Relaxed structures: TiCr2AlC2

In TiCr2AlC2, one C atom in 16 was replaced by B or Si. All runs used one cell of 48 atoms, in which the atoms and the lattice relaxed.

B substituting for C in TiCr2AlC2 (P63/mmc), 1 in 16, spin-polarized, relaxed in r2SCAN:
{"group": "P3m1", "cell": {"a": 5.935, "c": 17.788}, "sites": [["Al", "1b", "1/3", "2/3", 0.2497], ["Al", "1b", "1/3", "2/3", 0.7501], ["Al", "3d", 0.333, 0.1665, 0.2499], ["Al", "3d", 0.3336, 0.1668, 0.7495], ["B", "1a", 0, 0, 0.5791], ["C", "1a", 0, 0, 0.9255], ["C", "1c", "2/3", "1/3", 0.0747], ["C", "1c", "2/3", "1/3", 0.4251], ["C", "3d", 0.0012, 0.5006, 0.5744], ["C", "3d", 0.1667, 0.3333, 0.0745], ["C", "3d", 0.1668, 0.3335, 0.4249], ["C", "3d", 0.5001, 0.0001, 0.9252], ["Cr", "1a", 0, 0, 0.1295], ["Cr", "1a", 0, 0, 0.3706], ["Cr", "1c", "2/3", "1/3", 0.6295], ["Cr", "1c", "2/3", "1/3", 0.8704], ["Cr", "3d", 0.0002, 0.5001, 0.1296], ["Cr", "3d", 0.0003, 0.5001, 0.3699], ["Cr", "3d", 0.1664, 0.3328, 0.8704], ["Cr", "3d", 0.1736, 0.3471, 0.6312], ["Ti", "1b", "1/3", "2/3", 0.4994], ["Ti", "1b", "1/3", "2/3", 0.9998], ["Ti", "3d", 0.3334, 0.1667, 0], ["Ti", "3d", 0.3359, 0.1679, 0.4994]]}

B substituting for C in TiCr2AlC2 (P63/mmc), 1 in 16, spin-polarized, relaxed in PBEsol:
{"group": "P3m1", "cell": {"a": 5.768, "c": 17.682}, "sites": [["Al", "1b", "1/3", "2/3", 0.2498], ["Al", "1b", "1/3", "2/3", 0.7513], ["Al", "3d", 0.3328, 0.1664, 0.2498], ["Al", "3d", 0.3353, 0.1676, 0.7501], ["B", "1a", 0, 0, 0.5779], ["C", "1a", 0, 0, 0.925], ["C", "1c", "2/3", "1/3", 0.0748], ["C", "1c", "2/3", "1/3", 0.4245], ["C", "3d", 0.0003, 0.5002, 0.9252], ["C", "3d", 0.0005, 0.5003, 0.5748], ["C", "3d", 0.1667, 0.3334, 0.0747], ["C", "3d", 0.1669, 0.3339, 0.4247], ["Cr", "1a", 0, 0, 0.1317], ["Cr", "1a", 0, 0, 0.3681], ["Cr", "1c", "2/3", "1/3", 0.6316], ["Cr", "1c", "2/3", "1/3", 0.8684], ["Cr", "3d", 0.0002, 0.5001, 0.1318], ["Cr", "3d", 0.001, 0.5005, 0.3675], ["Cr", "3d", 0.1669, 0.3337, 0.8678], ["Cr", "3d", 0.1723, 0.3445, 0.634], ["Ti", "1b", "1/3", "2/3", 0.5], ["Ti", "1b", "1/3", "2/3", 0.9998], ["Ti", "3d", 0.3332, 0.1666, 0.9997], ["Ti", "3d", 0.3361, 0.1681, 0.4989]]}

Si substituting for C in TiCr2AlC2 (P63/mmc), 1 in 16, spin-polarized, relaxed in r2SCAN:
{"group": "P3m1", "cell": {"a": 5.996, "c": 17.821}, "sites": [["Al", "1b", "1/3", "2/3", 0.2482], ["Al", "1b", "1/3", "2/3", 0.7555], ["Al", "3d", 0.3326, 0.1663, 0.2484], ["Al", "3d", 0.337, 0.1685, 0.7508], ["C", "1a", 0, 0, 0.9263], ["C", "1c", "2/3", "1/3", 0.0745], ["C", "1c", "2/3", "1/3", 0.4227], ["C", "3d", 0.0018, 0.5009, 0.573], ["C", "3d", 0.1667, 0.3334, 0.0744], ["C", "3d", 0.1669, 0.3337, 0.4235], ["C", "3d", 0.5002, 0.0003, 0.9258], ["Cr", "1a", 0, 0, 0.1285], ["Cr", "1a", 0, 0, 0.3694], ["Cr", "1c", "2/3", "1/3", 0.6288], ["Cr", "1c", "2/3", "1/3", 0.872], ["Cr", "3d", 0.0003, 0.5001, 0.1285], ["Cr", "3d", 0.0022, 0.5011, 0.3682], ["Cr", "3d", 0.1659, 0.3318, 0.8718], ["Cr", "3d", 0.1908, 0.3817, 0.6353], ["Si", "1a", 0, 0, 0.5886], ["Ti", "1b", "1/3", "2/3", 0.4975], ["Ti", "1b", "1/3", "2/3", 0], ["Ti", "3d", 0.3334, 0.1667, 0.0003], ["Ti", "3d", 0.3426, 0.1713, 0.4961]]}

Si substituting for C in TiCr2AlC2 (P63/mmc), 1 in 16, spin-polarized, relaxed in PBEsol:
{"group": "P3m1", "cell": {"a": 5.817, "c": 17.733}, "sites": [["Al", "1b", "1/3", "2/3", 0.2484], ["Al", "1b", "1/3", "2/3", 0.7605], ["Al", "3d", 0.3319, 0.166, 0.2485], ["Al", "3d", 0.3405, 0.1702, 0.7516], ["C", "1a", 0, 0, 0.9265], ["C", "1c", "2/3", "1/3", 0.075], ["C", "1c", "2/3", "1/3", 0.4209], ["C", "3d", 0.0004, 0.5002, 0.9261], ["C", "3d", 0.1667, 0.3333, 0.0748], ["C", "3d", 0.1673, 0.3347, 0.4226], ["C", "3d", 0.5009, 0.0018, 0.5724], ["Cr", "1a", 0, 0, 0.1306], ["Cr", "1a", 0, 0, 0.3667], ["Cr", "1c", "2/3", "1/3", 0.6287], ["Cr", "1c", "2/3", "1/3", 0.8706], ["Cr", "3d", 0.0004, 0.5002, 0.1308], ["Cr", "3d", 0.0037, 0.5019, 0.3649], ["Cr", "3d", 0.1659, 0.3318, 0.87], ["Cr", "3d", 0.1957, 0.3913, 0.6391], ["Si", "1a", 0, 0, 0.5894], ["Ti", "1b", "1/3", "2/3", 0.0001], ["Ti", "1b", "1/3", "2/3", 0.4974], ["Ti", "3d", 0.3333, "1/6", 0.0002], ["Ti", "3d", 0.3425, 0.1713, 0.4941]]}
